Relaxed structures from a DFT study of Nb on Hf's site next to interstitial N in HfO2 (P21/c); at a 3-fold site of O

They can include metastable forms, forms that only their symmetry keeps from distorting, and reference structures, such as a clean host or a free molecule. Many lattices were held, and may come from another functional. Learned potentials proposed many of the starting structures, and made any amorphous part.

A supercell with the defect (31 Hf, 1 N, 1 Nb and 64 O atoms), relaxed in r2SCAN:
97
Lattice="1.7293 0 -10.4475 9.3624 0 5.2101 -5.1136 -10.3633 0.0068" pbc="T T T"
Hf 0.402 -2.37 -9.354
Hf -2.487 -10.152 -8.913
N -0.715 -6.011 -8.811
O 4.343 -0.876 -8.642
O 1.075 -9.034 -7.988
O -0.85 -7.128 -7.869
O 1.053 -3.829 -7.929
O 1.61 -6.521 -7.746
O 1.552 -1.319 -7.733
O -1.736 -9.483 -7.026
O 3.369 -4.311 -7.032
Hf -0.055 -5.428 -6.767
Hf 5.083 -5.408 -6.772
Hf 5.086 -0.218 -6.756
Hf 2.189 -7.988 -6.324
Hf -2.856 -7.925 -6.303
Hf 2.178 -2.814 -6.315
Hf 7.304 -2.8 -6.33
O 3.918 -6.913 -6.045
O 3.902 -1.714 -6.041
O -1.396 -6.615 -5.691
O 0.607 -9.09 -5.352
O 5.712 -3.913 -5.356
O 5.775 -9.103 -5.348
O 0.617 -3.943 -5.333
O 1.105 -6.464 -5.127
O 6.224 -6.438 -5.129
O 1.109 -1.253 -5.125
O 6.222 -1.247 -5.127
O -2.146 -8.668 -4.436
O 2.94 -8.644 -4.429
O 2.922 -3.452 -4.424
O 8.036 -3.457 -4.436
Hf 4.637 -2.352 -4.15
Hf -0.47 -7.516 -4.093
Hf 4.654 -7.55 -4.145
Hf -0.449 -2.384 -4.141
Hf -3.355 -10.137 -3.723
Hf 1.755 -10.137 -3.708
Hf 1.749 -4.964 -3.708
Hf 6.782 -4.908 -3.747
O 3.472 -6.045 -3.434
O 3.472 -0.869 -3.426
O 8.594 -0.862 -3.434
O -1.693 -6.108 -3.258
O 5.324 -9.01 -2.753
O 0.196 -9.034 -2.71
O 0.172 -3.857 -2.714
O 5.26 -3.819 -2.733
O 0.681 -6.504 -2.489
O 5.778 -6.474 -2.511
O 0.684 -1.341 -2.507
O 5.793 -1.327 -2.515
O 7.607 -4.296 -1.875
O -2.609 -9.492 -1.844
O 2.514 -9.485 -1.819
O 2.49 -4.309 -1.817
Hf -0.897 -5.405 -1.485
Hf 4.209 -5.392 -1.524
Hf 4.219 -0.219 -1.54
Hf 9.351 -0.197 -1.545
Hf 1.324 -7.999 -1.095
Hf 1.321 -2.811 -1.085
Hf 6.448 -2.807 -1.104
O -2.027 -6.974 -0.795
O 3.021 -6.893 -0.818
O 3.041 -1.718 -0.813
O 8.165 -1.712 -0.821
O -0.255 -9.1 -0.108
O 4.901 -9.077 -0.148
O -0.242 -3.929 -0.087
O 4.876 -3.915 -0.128
O 0.217 -6.475 0.139
O 5.314 -6.425 0.112
O 0.242 -1.256 0.112
O 5.363 -1.252 0.094
O -2.936 -8.727 0.717
O 2.078 -8.662 0.783
O 2.075 -3.464 0.803
O 7.2 -3.485 0.785
Nb -1.338 -7.605 1.07
Hf 3.787 -7.553 1.066
Hf 3.793 -2.381 1.073
Hf 0.907 -10.159 1.514
Hf 0.876 -4.971 1.537
Hf 6.02 -4.976 1.52
O 2.615 -6.046 1.79
O 7.732 -0.887 1.797
O 4.435 -9.036 2.474
O 4.451 -3.855 2.484
O 4.922 -6.528 2.714
O 4.929 -1.336 2.708
O 1.641 -9.504 3.411
O 6.744 -4.314 3.435
Hf 8.48 -0.224 3.68
Hf 5.576 -8.001 4.093
O 7.3 -1.725 4.403

A supercell with the defect (31 Hf, 1 N, 1 Nb and 64 O atoms), relaxed in HSE06:
97
Lattice="1.7293 0 -10.4475 9.3624 0 5.2101 -5.1136 -10.3633 0.0068" pbc="T T T"
Hf 0.398 -2.369 -9.354
Hf -2.482 -10.152 -8.913
N -0.72 -6.028 -8.793
O 4.333 -0.89 -8.627
O 1.082 -9.028 -7.999
O -0.84 -7.131 -7.872
O 1.064 -3.83 -7.938
O 1.6 -6.518 -7.742
O 1.541 -1.317 -7.726
O 3.38 -4.295 -7.05
O -1.734 -9.48 -7.037
Hf -0.059 -5.431 -6.767
Hf 5.078 -5.408 -6.771
Hf 5.079 -0.22 -6.754
Hf 2.192 -7.987 -6.325
Hf -2.855 -7.931 -6.303
Hf 2.182 -2.816 -6.316
Hf 7.309 -2.8 -6.33
O 3.905 -6.895 -6.026
O 3.892 -1.7 -6.023
O -1.397 -6.619 -5.691
O 0.62 -9.092 -5.361
O 5.79 -9.101 -5.355
O 5.725 -3.911 -5.363
O 0.628 -3.943 -5.342
O 1.095 -6.467 -5.119
O 6.211 -6.437 -5.122
O 1.098 -1.255 -5.116
O 6.209 -1.25 -5.118
O -2.137 -8.681 -4.451
O 8.047 -3.472 -4.454
O 2.953 -8.663 -4.449
O 2.933 -3.47 -4.442
Hf -0.476 -7.516 -4.094
Hf 4.649 -7.549 -4.145
Hf -0.455 -2.382 -4.14
Hf 4.632 -2.352 -4.149
Hf -3.351 -10.136 -3.722
Hf 1.76 -10.137 -3.709
Hf 1.753 -4.963 -3.708
Hf 6.789 -4.906 -3.75
O 3.461 -6.064 -3.414
O 3.461 -0.884 -3.408
O 8.582 -0.88 -3.415
O -1.701 -6.119 -3.251
O 5.332 -9.013 -2.762
O 0.207 -9.036 -2.717
O 0.185 -3.858 -2.723
O 5.272 -3.821 -2.742
O 0.668 -6.502 -2.481
O 5.771 -6.476 -2.504
O 0.671 -1.339 -2.498
O 5.782 -1.325 -2.506
O -2.598 -9.476 -1.858
O 7.615 -4.286 -1.887
O 2.525 -9.468 -1.838
O 2.503 -4.292 -1.835
Hf -0.902 -5.406 -1.486
Hf 4.206 -5.393 -1.525
Hf 4.215 -0.218 -1.539
Hf 9.346 -0.199 -1.545
Hf 1.328 -8 -1.094
Hf 1.327 -2.812 -1.085
Hf 6.452 -2.808 -1.105
O -2.036 -6.959 -0.777
O 3.008 -6.875 -0.798
O 3.03 -1.701 -0.796
O 8.154 -1.697 -0.803
O 4.911 -9.077 -0.154
O -0.248 -9.092 -0.114
O -0.23 -3.93 -0.096
O 4.887 -3.913 -0.136
O 5.305 -6.426 0.119
O 0.231 -1.257 0.121
O 5.351 -1.25 0.102
O 0.202 -6.478 0.15
O -2.925 -8.729 0.712
O 2.09 -8.679 0.764
O 2.086 -3.481 0.784
O 7.208 -3.497 0.769
Nb -1.342 -7.602 1.072
Hf 3.782 -7.552 1.067
Hf 3.788 -2.38 1.072
Hf 0.909 -10.155 1.514
Hf 0.879 -4.972 1.538
Hf 6.024 -4.974 1.519
O 2.605 -6.063 1.808
O 7.72 -0.901 1.814
O 4.446 -9.036 2.466
O 4.462 -3.855 2.476
O 4.913 -6.525 2.722
O 4.917 -1.332 2.717
O 1.651 -9.486 3.392
O 6.756 -4.297 3.416
Hf 8.475 -0.223 3.68
Hf 5.583 -8 4.095
O 7.288 -1.706 4.422

A supercell with the defect (31 Hf, 1 N, 1 Nb and 64 O atoms), relaxed in PBEsol:
97
Lattice="1.7293 0 -10.4475 9.3624 0 5.2101 -5.1136 -10.3633 0.0068" pbc="T T T"
Hf 0.404 -2.365 -9.355
Hf -2.487 -10.146 -8.913
N -0.738 -6.038 -8.8
O 4.342 -0.876 -8.642
O 1.074 -9.035 -7.985
O -0.842 -7.137 -7.854
O 1.049 -3.832 -7.929
O 1.607 -6.526 -7.756
O 1.552 -1.322 -7.736
O -1.736 -9.488 -7.025
O 3.368 -4.312 -7.034
Hf -0.052 -5.431 -6.767
Hf 5.084 -5.412 -6.772
Hf 5.089 -0.224 -6.756
Hf 2.184 -7.994 -6.326
Hf -2.858 -7.931 -6.303
Hf 2.176 -2.819 -6.316
Hf 7.302 -2.806 -6.331
O 3.913 -6.913 -6.045
O 3.9 -1.715 -6.04
O -1.402 -6.612 -5.691
O 5.711 -3.911 -5.357
O 0.608 -9.092 -5.349
O 5.778 -9.102 -5.345
O 0.618 -3.944 -5.331
O 1.104 -6.463 -5.131
O 6.221 -6.435 -5.134
O 1.109 -1.251 -5.126
O 6.222 -1.247 -5.128
O -2.143 -8.668 -4.437
O 2.943 -8.644 -4.431
O 2.924 -3.452 -4.425
O 8.043 -3.465 -4.44
Hf -0.468 -7.51 -4.095
Hf 4.656 -7.545 -4.146
Hf -0.446 -2.378 -4.14
Hf 4.639 -2.347 -4.15
Hf -3.358 -10.131 -3.722
Hf 1.752 -10.131 -3.709
Hf 1.748 -4.959 -3.708
Hf 6.779 -4.902 -3.748
O 3.471 -6.045 -3.433
O 3.47 -0.867 -3.424
O 8.59 -0.863 -3.432
O -1.696 -6.108 -3.258
O 5.324 -9.009 -2.751
O 0.196 -9.032 -2.708
O 0.175 -3.855 -2.713
O 5.259 -3.818 -2.73
O 0.681 -6.504 -2.491
O 5.781 -6.476 -2.515
O 0.684 -1.341 -2.508
O 5.792 -1.328 -2.517
O 7.61 -4.295 -1.877
O -2.606 -9.49 -1.842
O 2.516 -9.485 -1.821
O 2.493 -4.309 -1.818
Hf -0.894 -5.409 -1.485
Hf 4.212 -5.397 -1.524
Hf 4.221 -0.223 -1.54
Hf 9.353 -0.202 -1.545
Hf 1.322 -8.003 -1.095
Hf 1.32 -2.815 -1.086
Hf 6.447 -2.811 -1.105
O -2.029 -6.968 -0.79
O 3.018 -6.893 -0.817
O 3.04 -1.718 -0.812
O 8.164 -1.711 -0.819
O -0.257 -9.097 -0.105
O 4.902 -9.077 -0.146
O -0.24 -3.929 -0.086
O 4.878 -3.915 -0.126
O 0.218 -6.474 0.138
O 5.313 -6.423 0.109
O 0.242 -1.254 0.111
O 5.363 -1.249 0.091
O -2.932 -8.723 0.723
O 2.08 -8.661 0.781
O 2.077 -3.463 0.802
O 7.203 -3.484 0.782
Nb -1.329 -7.602 1.072
Hf 3.789 -7.548 1.067
Hf 3.795 -2.376 1.072
Hf 0.905 -10.153 1.513
Hf 0.873 -4.966 1.535
Hf 6.018 -4.97 1.519
O 2.613 -6.046 1.79
O 7.73 -0.886 1.799
O 4.436 -9.034 2.477
O 4.451 -3.855 2.485
O 4.922 -6.528 2.711
O 4.929 -1.338 2.705
O 1.642 -9.504 3.41
O 6.749 -4.31 3.429
Hf 8.482 -0.227 3.682
Hf 5.577 -8.003 4.096
O 7.296 -1.723 4.406

A supercell with the defect (31 Hf, 1 N, 1 Nb and 64 O atoms), relaxed in RPBE:
97
Lattice="1.7293 0 -10.4475 9.3624 0 5.2101 -5.1136 -10.3633 0.0068" pbc="T T T"
Hf 0.405 -2.369 -9.355
Hf -2.489 -10.148 -8.913
N -0.704 -6 -8.839
O 4.359 -0.852 -8.667
O 1.063 -9.033 -7.98
O -0.858 -7.118 -7.882
O 1.037 -3.827 -7.921
O 1.62 -6.535 -7.763
O 1.568 -1.324 -7.742
O -1.747 -9.496 -7.002
O 3.345 -4.347 -6.998
Hf -0.048 -5.428 -6.773
Hf 5.086 -5.409 -6.771
Hf 5.091 -0.217 -6.759
Hf 2.186 -7.991 -6.325
Hf -2.864 -7.923 -6.296
Hf 2.175 -2.813 -6.314
Hf 7.301 -2.801 -6.329
O 3.94 -6.949 -6.078
O 3.921 -1.742 -6.072
O -1.395 -6.613 -5.696
O 0.589 -9.088 -5.344
O 5.76 -9.103 -5.335
O 0.603 -3.947 -5.325
O 5.695 -3.917 -5.348
O 1.12 -6.458 -5.141
O 6.242 -6.439 -5.136
O 1.123 -1.248 -5.135
O 6.238 -1.241 -5.138
O -2.163 -8.645 -4.408
O 2.917 -8.609 -4.395
O 2.9 -3.417 -4.39
O 8.018 -3.429 -4.407
Hf 4.642 -2.352 -4.151
Hf -0.464 -7.514 -4.095
Hf 4.656 -7.549 -4.144
Hf -0.444 -2.385 -4.142
Hf -3.36 -10.137 -3.722
Hf 1.749 -10.136 -3.708
Hf 1.745 -4.963 -3.709
Hf 6.78 -4.91 -3.745
O 3.493 -6.009 -3.47
O 3.494 -0.837 -3.457
O 8.614 -0.828 -3.468
O -1.682 -6.088 -3.272
O 0.181 -9.031 -2.701
O 5.311 -9.005 -2.74
O 0.154 -3.854 -2.704
O 5.245 -3.815 -2.722
O 0.698 -6.506 -2.499
O 5.785 -6.478 -2.517
O 0.701 -1.346 -2.516
O 5.809 -1.332 -2.526
O 7.598 -4.314 -1.859
O -2.627 -9.522 -1.819
O 2.492 -9.52 -1.786
O 2.467 -4.34 -1.784
Hf -0.893 -5.404 -1.482
Hf 4.211 -5.391 -1.524
Hf 4.223 -0.22 -1.542
Hf 9.354 -0.197 -1.547
Hf 1.32 -7.999 -1.095
Hf 1.317 -2.81 -1.084
Hf 6.446 -2.808 -1.105
O 3.042 -6.927 -0.852
O 8.185 -1.741 -0.851
O -2.005 -7.002 -0.82
O 3.06 -1.748 -0.844
O -0.266 -9.104 -0.099
O 4.885 -9.079 -0.137
O -0.255 -3.93 -0.076
O 4.864 -3.919 -0.118
O 0.234 -6.47 0.129
O 5.323 -6.421 0.107
O 0.257 -1.25 0.103
O 5.379 -1.248 0.083
O -2.935 -8.722 0.726
O 2.057 -8.629 0.817
O 7.185 -3.462 0.813
O 2.055 -3.432 0.835
Nb -1.327 -7.606 1.065
Hf 3.788 -7.553 1.068
Hf 3.797 -2.38 1.072
Hf 0.904 -10.16 1.514
Hf 0.874 -4.969 1.536
Hf 6.014 -4.976 1.524
O 2.635 -6.012 1.757
O 7.754 -0.856 1.765
O 4.419 -9.033 2.485
O 4.435 -3.851 2.494
O 4.934 -6.532 2.706
O 4.945 -1.34 2.697
O 1.619 -9.541 3.447
O 6.72 -4.348 3.472
Hf 8.485 -0.224 3.681
Hf 5.575 -8.002 4.096
O 7.323 -1.759 4.37
